Relaxed structures: amorphous Si78Al22 oxynitride with 12% N

A learned potential made each cell by melting and quenching, and DFT then relaxed it at 0 K.

A cell of the glass, with its volume free (Al8N8O58Si29), relaxed in r2SCAN+rVV10:
103
Lattice="11.3146 0 0 0 11.3146 0 0 0 11.3146" pbc="T T T"
O 7.291 4.606 0.126
Si 2.59 11.186 0.096
O 1.951 1.345 0.152
Si 0.357 1.707 0.167
O 4.186 11.171 0.171
Si 7.494 0.303 0.273
O 7.026 1.818 0.405
O 0.318 5.394 0.41
O 7.285 7.855 0.444
O 4.767 3.873 0.468
Si 8.731 4.917 0.641
Al 6.365 3.322 0.856
O 8.976 0.042 0.957
Si 1.86 5.203 0.996
O 4.84 8.758 1.029
O 2.014 10.26 1.258
O 6.554 10.699 1.256
O 9.439 3.714 1.43
O 9.066 6.264 1.409
Si 4.999 10.351 1.354
O 1.958 3.671 1.57
O 11.057 1.811 1.651
Si 8.27 7.645 1.689
O 9.37 8.816 1.683
Si 9.58 10.356 2.069
O 6.782 3.595 2.517
N 1.903 5.953 2.514
Si 10.251 2.88 2.555
O 11.121 10.488 2.552
Si 1.375 10.143 2.735
O 4.453 10.842 2.789
O 7.446 7.53 3.051
Al 1.56 4.188 3.22
O 1.808 8.681 3.209
O 8.718 10.696 3.405
O 9.019 2.135 3.53
O 11.2 3.702 3.507
Si 1.441 7.158 3.571
Si 7.422 2.87 3.729
O 2.071 11.177 3.782
O 11.199 7.15 3.97
Si 3.659 0.148 4.056
O 6.835 1.38 4.062
O 3.773 1.759 4.201
Si 8.213 0.555 4.32
O 5.047 4.013 4.717
Si 7.469 7.357 4.667
N 2.358 4.03 4.909
O 7.595 3.863 4.99
O 6.265 6.297 5.038
O 2.209 6.799 5.03
Si 3.773 3.082 5.14
O 8.789 6.615 5.193
O 7.206 8.798 5.293
Si 6.291 4.745 5.428
O 4.278 10.76 5.372
Al 10.434 6.954 5.474
O 8.301 0.133 5.831
Si 2.031 5.407 5.818
O 0.328 5.508 6.215
O 4.095 8.316 6.386
Al 7.621 9.953 6.488
O 4.02 2.741 6.695
Si 4.423 9.919 6.739
O 10.585 8.02 6.802
O 6.186 4.62 7.062
N 2.972 5.563 7.327
Si 3.781 7.153 7.434
O 5.953 10.156 7.369
O 0.044 3.211 7.529
Si 11.046 4.79 7.575
O 9.468 5.147 7.725
O 3.215 10.246 7.744
Al 3.675 3.806 7.973
N 8.463 9.449 8.001
O 5.212 6.862 8.098
Si 9.97 8.713 8.135
Si 6.019 5.513 8.381
O 0.74 0.949 8.525
O 2.639 7.695 8.609
Al 1.992 9.376 8.584
N 0.088 9.568 8.721
Si 0.885 2.536 8.773
O 2.378 3.11 8.838
N 0.435 5.399 8.991
Si 8.99 5.996 9.037
Al 6.972 9.838 9.02
O 7.393 5.903 9.078
O 4.875 4.579 9.225
Al 2.093 6.037 9.191
O 9.648 7.426 9.205
Si 0.365 11.016 9.497
O 5.833 8.824 9.855
O 1.964 10.503 10.029
O 7.414 11.122 10.078
N 0.111 2.955 10.309
Si 11.197 4.635 10.4
O 9.525 5.05 10.389
O 11.014 0.338 10.807
N 2.762 5.517 10.833
Si 4.406 5.11 10.875
O 5.226 6.489 10.979
Si 5.772 8.001 11.219

A cell of the glass, with its volume free (Al8N8O58Si29), relaxed in r2SCAN+rVV10:
103
Lattice="11.1618 0 0 0 11.1618 0 0 0 11.1618" pbc="T T T"
O 8.832 5.014 0.028
O 8.334 10.101 0.125
O 5.963 0.182 0.305
O 1.394 10.755 0.265
Si 10.999 2.878 0.41
O 7.172 7.76 0.625
O 3.538 1.055 0.663
O 1.096 2.025 0.769
O 9.937 8.216 0.809
Al 2.738 6.895 0.904
O 4.275 7.75 0.965
Si 8.334 8.752 1.009
Si 2.027 0.789 1.175
N 1.093 7.725 1.166
Si 4.892 0.635 1.437
Si 9.038 4.466 1.488
O 10.271 3.477 1.736
O 7.64 3.787 2.112
O 5.524 1.876 2.227
Si 11.129 8.576 2.201
Si 4.838 7.116 2.325
O 8.29 0.885 2.378
O 5.94 5.975 2.426
O 11.064 10.142 2.433
O 4.567 10.525 2.366
Al 7.132 2.163 2.641
O 9.117 5.657 2.648
O 3.3 6.297 2.592
O 8.177 9.049 2.566
O 1.963 0.644 2.755
Al 7.32 5.3 3.111
O 5.154 8.203 3.44
Al 0.562 0.135 3.623
O 1.028 5.552 3.622
N 10.375 7.958 3.597
Al 10.563 6.143 3.833
Si 4.769 9.747 3.764
Si 8.91 0.811 3.86
Si 2.604 5.517 3.903
O 10.412 1.24 4.013
O 3.363 4.06 3.963
Si 8.933 8.809 3.963
O 7.709 1.988 4.436
O 3.377 9.646 4.572
O 5.969 10.404 4.568
O 8.759 10.416 4.604
O 7.412 4.89 4.738
O 7.885 8.114 5.009
O 5.266 2.373 5.106
O 0.974 10.576 5.122
O 3.069 6.34 5.238
Si 4.12 3.518 5.314
O 9.903 5.799 5.351
Si 2.361 10.125 5.727
Al 7.22 10.259 5.729
Si 6.705 2.071 5.861
Si 8.52 5.206 5.865
O 4.957 4.718 5.978
O 5.47 7.202 6.061
O 2.886 3.228 6.312
Si 4.286 6.141 6.326
Si 7.001 7.62 6.376
O 8.91 3.739 6.453
O 3.138 0.162 6.555
N 7.287 0.663 6.564
O 2.071 8.887 6.785
O 7.813 6.297 6.868
O 0.418 2.906 7.055
N 6.89 9.131 7.145
O 6.443 2.703 7.445
Si 10.074 3.371 7.527
Si 1.939 3.139 7.598
O 3.697 6.056 7.823
O 4.335 8.948 7.964
Si 3.385 0.522 8.131
Si 6.692 1.17 8.077
O 9.465 2.021 8.138
Si 5.691 9.744 8.187
Si 2.738 8.997 8.251
N 5.178 0.269 8.366
O 2.694 1.97 8.481
O 1.743 4.475 8.55
N 10.18 4.672 8.598
N 2.351 10.52 8.94
O 2.563 7.788 9.295
O 10.77 0.204 9.435
N 7.754 0.701 9.421
Si 0.459 4.928 9.44
Si 3.679 6.544 9.391
O 8.152 7.096 9.398
Si 9.46 1.18 9.488
Al 9.157 5.776 9.653
O 5.224 6.835 9.68
O 6.363 9.417 9.719
O 0.285 9.004 9.877
Si 0.919 10.519 9.908
O 11.045 6.463 10.039
Al 6.682 7.579 10.131
Si 7.071 10.748 10.515
O 2.922 5.833 10.662
O 9.793 2.133 10.77
O 0.503 4.135 10.823
Si 0.119 7.821 10.929

A cell of the glass, with its volume free (Al8N8O58Si29), relaxed in r2SCAN+rVV10:
103
Lattice="11.2528 0 0 0 11.2528 0 0 0 11.2528" pbc="T T T"
N 6.853 9.434 0
Si 1.467 6.765 0.247
N 1.154 8.444 0.207
O 3.032 1.436 0.411
O 9.556 3.798 0.74
O 0.275 5.872 0.741
O 0.701 2.296 0.759
Al 11.234 4.155 0.774
O 0.932 10.955 1.15
Si 6.686 8.371 1.239
Si 5.494 3.492 1.413
O 2.651 6.645 1.446
O 7.049 3.719 1.457
O 4.601 4.853 1.533
N 5.354 7.507 1.479
O 8.752 10.765 1.463
Si 0.834 9.439 1.652
Si 8.533 4.145 1.884
Si 4.286 6.388 1.862
Al 3.583 1.343 2.074
O 8.447 5.717 2.194
O 10.614 9.045 2.234
Si 0.6 2.323 2.374
N 7.955 8.228 2.383
Si 9.097 9.561 2.452
O 0.447 3.894 2.55
N 4.965 2.46 2.668
O 3.839 11.02 2.686
O 1.865 8.922 2.788
O 10.647 1.393 2.916
O 2.076 1.837 3.106
Al 2.057 7.257 3.116
O 8.902 3.437 3.308
Si 8.21 6.794 3.346
O 3.707 6.532 3.503
Si 9.48 2.036 3.847
O 0.736 6.52 3.844
O 6.133 10.81 3.887
O 8.834 9.98 4.009
O 8.18 1.156 4.105
Si 4.563 10.916 4.083
Si 5.093 2.786 4.336
O 7.008 6.296 4.356
O 9.469 6.786 4.383
Si 7.649 10.95 4.539
O 4.473 4.255 4.632
O 4.053 1.422 4.786
Si 2.343 1.698 4.771
Si 3.934 5.754 4.975
Si 10.903 6.402 4.982
O 1.724 0.306 5.224
O 10.344 2.28 5.209
O 3.824 9.992 5.17
O 6.312 2.625 5.405
O 1.982 2.98 5.57
O 2.511 5.73 5.629
O 11.053 4.816 5.692
O 4.954 6.695 5.792
Si 6.522 6.287 5.917
Si 2.518 10.417 6.081
O 7.384 10.703 6.062
Si 10.174 3.469 6.256
Al 1.573 4.481 6.335
O 11.198 7.235 6.322
O 1.483 9.238 6.349
O 8.624 3.777 6.39
Si 7.064 3.386 6.682
O 6.413 4.861 6.693
O 7.454 7.261 6.793
Si 0.157 8.649 7.088
N 9.943 9.423 7.384
Al 8.47 10.483 7.356
O 3.089 11.096 7.397
O 11.034 3.164 7.581
O 8.908 0.822 7.843
O 1.96 4.648 7.975
O 6.994 2.578 8.084
Si 7.52 7.758 8.337
O 7.393 9.449 8.42
N 0.438 8.399 8.816
Si 8.167 1.722 8.943
O 8.977 7.472 9.026
Si 9.957 8.806 9.017
Si 3.442 11.037 8.981
Si 10.867 2.778 9.183
O 6.205 7.444 9.192
O 4.583 9.962 9.237
O 3.958 1.322 9.277
O 9.28 2.828 9.438
Si 1.877 4.646 9.532
O 0.427 1.486 9.613
Al 6.002 9.148 9.681
N 2.062 10.665 9.905
O 0.361 4.072 10.021
Si 1.272 9.236 9.989
O 7.692 0.798 10.172
O 2.948 3.635 10.191
O 2.122 6.126 10.161
O 9.673 9.828 10.22
Si 3.824 2.33 10.51
Al 1.248 0.802 11.046
Al 8.265 10.624 11.045
O 5.18 2.795 11.228

A cell of the glass, with its volume free (Al8N8O58Si29), relaxed in r2SCAN+rVV10:
103
Lattice="11.2116 0 0 0 11.2116 0 0 0 11.2116" pbc="T T T"
O 7.206 0.18 0.068
Al 5.48 0.405 0.198
O 1.877 4.542 0.216
O 5.62 8.974 0.423
Al 2.58 6.102 0.641
O 2.238 0.434 0.847
O 4.222 6.604 0.801
N 0.186 9.623 0.88
Al 0.486 3.702 1.03
O 8.099 8.439 0.979
O 9.673 0.453 1.165
Si 1.587 8.726 1.232
N 1.219 7.119 1.318
Al 4.662 9.099 1.878
O 4.928 11.032 1.925
O 10.984 4.918 2.011
O 2.897 9.215 2.022
Si 10.496 10.524 2.007
Si 1.564 0.902 2.242
N 0.775 2.361 2.205
Si 4.665 6.294 2.329
O 5.632 4.982 2.422
Si 0.095 6.434 2.407
O 9.93 7.228 2.458
Si 8.746 8.297 2.459
O 4.95 2.333 2.711
O 3.168 5.771 2.838
O 9.408 9.727 2.874
O 0.474 11.106 2.946
Si 4.415 0.869 3.122
N 5.173 7.728 3.087
O 2.803 0.94 3.299
Si 5.591 3.667 3.36
O 7.766 7.886 3.656
O 7.082 3.293 3.839
O 0.848 6.486 3.882
Al 0.814 2.744 3.996
Si 2.166 5.587 4.122
O 1.836 4.043 4.201
Si 6.311 7.906 4.35
O 4.945 0.354 4.54
O 4.753 4.055 4.677
O 6.11 9.342 5.08
O 9.135 2.834 5.284
Si 7.568 3.16 5.372
O 2.987 5.846 5.508
O 0.287 2.193 5.567
O 6.333 6.83 5.571
Si 5.058 10.405 5.659
O 3.622 9.651 5.884
Si 3.944 4.585 5.954
O 6.812 1.968 6.135
O 7.417 4.543 6.183
O 10.848 4.631 6.23
Si 10.356 3.086 6.301
O 0.912 9.298 6.549
O 3.235 3.275 6.601
Si 6.471 5.725 6.741
O 4.98 5.163 7.045
O 0.215 6.985 6.958
Si 2.44 9.634 6.973
O 5.584 11.063 7.039
Si 0.335 5.466 7.407
Si 6.618 1.047 7.462
Si 11.05 8.47 7.506
O 9.522 8.945 7.528
O 2.299 11.179 7.479
N 8.094 0.344 7.969
N 9.782 2.911 7.961
O 10.781 0.448 8.109
Si 2.59 3.379 8.08
N 1.694 4.795 8.161
O 7.073 6.151 8.181
O 2.897 8.626 8.215
Si 1.151 0.68 8.334
O 1.497 2.215 8.417
Si 9.398 1.309 8.472
O 5.973 2.015 8.585
Al 8.419 9.796 8.591
O 10.613 5.428 8.823
N 0.38 8.551 9.141
O 3.687 3.194 9.239
Si 9.813 4.03 9.329
Si 1.973 8.118 9.447
O 7.308 8.926 9.577
Si 5.217 2.907 9.729
Si 7.046 5.466 9.674
O 5.868 4.388 9.836
O 1.29 11.131 9.832
O 8.413 4.57 9.875
Al 1.096 5.047 9.883
O 9.2 1.643 10.089
O 2.131 6.627 10.063
O 9.424 10.359 10.108
Al 11.072 9.808 10.321
O 4.146 11.026 10.349
O 10.958 3.773 10.52
O 6.9 6.645 10.761
O 2.38 9.096 10.815
Si 2.655 10.818 10.765
Si 6.948 8.273 11.008
Si 8.75 0.388 11.053
O 5.263 2.113 11.113

A cell of the glass, with its volume free (Al9N7O57Si27), relaxed in r2SCAN+rVV10:
100
Lattice="11.0222 0 0 0 11.0222 0 0 0 11.0222" pbc="T T T"
O 0.78 10.849 0.068
N 1.589 5.739 0.232
O 10.023 1.822 0.367
Al 1.879 3.948 0.498
O 9.072 4.517 0.516
Si 2.55 7.107 0.625
Al 0.182 9.14 0.648
O 9.894 7.176 0.726
O 7.227 1.098 0.848
O 3.849 9.483 0.786
Si 7.447 4.886 1.045
Si 10.663 0.585 1.126
Si 5.389 9.165 1.072
Al 3.907 0.146 1.212
O 1.53 8.246 1.152
O 6.652 3.663 1.634
Si 9.667 5.81 1.553
N 9.918 10.136 1.604
N 6.144 7.907 1.728
O 3.555 6.638 1.84
O 5.521 10.615 1.991
O 2.916 1.127 2.105
N 1.446 3.413 2.187
N 8.091 5.978 2.213
Si 6.683 0.751 2.307
Si 7.518 7.537 2.412
O 0.357 1.021 2.492
O 10.816 5.538 2.552
Si 1.694 1.862 2.841
O 4.339 4.308 2.852
Si 5.73 3.484 2.965
O 5.744 1.853 3.05
Si 9.095 10.057 3.074
O 7.838 0.084 3.193
Si 3.623 5.77 3.187
O 8.495 8.501 3.223
Si 0.888 4.575 3.282
O 2.119 5.522 3.717
O 6.546 4.108 4.175
O 1.873 1.842 4.44
O 4.392 6.574 4.355
O 0.067 4.01 4.545
O 9.903 10.352 4.461
Si 6.377 4.109 5.791
Si 4.858 6.774 5.905
O 5.843 8.105 5.909
Si 1.645 1.338 5.973
O 7.855 9.827 5.987
Si 9.469 10.324 6.014
O 5.194 3.072 6.146
O 1.181 10.83 6.12
Si 0.281 4.085 6.163
O 1.683 4.933 6.307
O 5.88 5.576 6.25
O 7.832 3.938 6.38
O 3.124 1.503 6.632
O 1.166 7.676 6.593
Si 7.274 8.364 6.593
O 5.714 0.607 6.747
N 0.4 2.408 6.688
O 8.211 7.102 6.739
O 9.086 0.753 6.834
Si 2.023 6.387 6.949
Si 4.665 1.805 6.997
O 10.215 4.946 6.951
O 10.202 9.373 7.02
N 3.655 6.818 7.069
Al 0.936 9.341 7.086
Al 8.534 5.344 7.173
Al 7.222 0.109 7.417
Si 10.216 1.74 7.744
O 6.972 9.249 8.044
O 4.619 2.212 8.59
O 1.892 5.932 8.612
O 1.668 9.748 8.64
O 9.427 2.772 8.695
O 7.658 5.266 8.696
O 10.939 0.691 8.75
Al 3.803 6.476 8.9
O 7.31 0.67 9.023
O 4.83 5.048 9.056
O 5.844 7.27 9.161
Si 1.205 0.013 9.443
Si 6.276 5.629 9.368
O 10.398 6.225 9.418
Si 6.813 8.512 9.49
O 2.404 1.081 9.57
Si 0.82 5.524 9.786
Si 3.701 1.978 9.879
O 8.199 7.86 9.923
O 10.628 8.832 10.042
O 0.495 3.897 10.109
Si 9.756 7.534 10.127
Al 9.906 3.152 10.315
O 3.442 7.381 10.327
Al 6.447 0.55 10.44
O 6.232 9.612 10.609
O 4.697 0.973 10.816
O 3.245 3.205 10.776
O 6.577 5.567 10.961
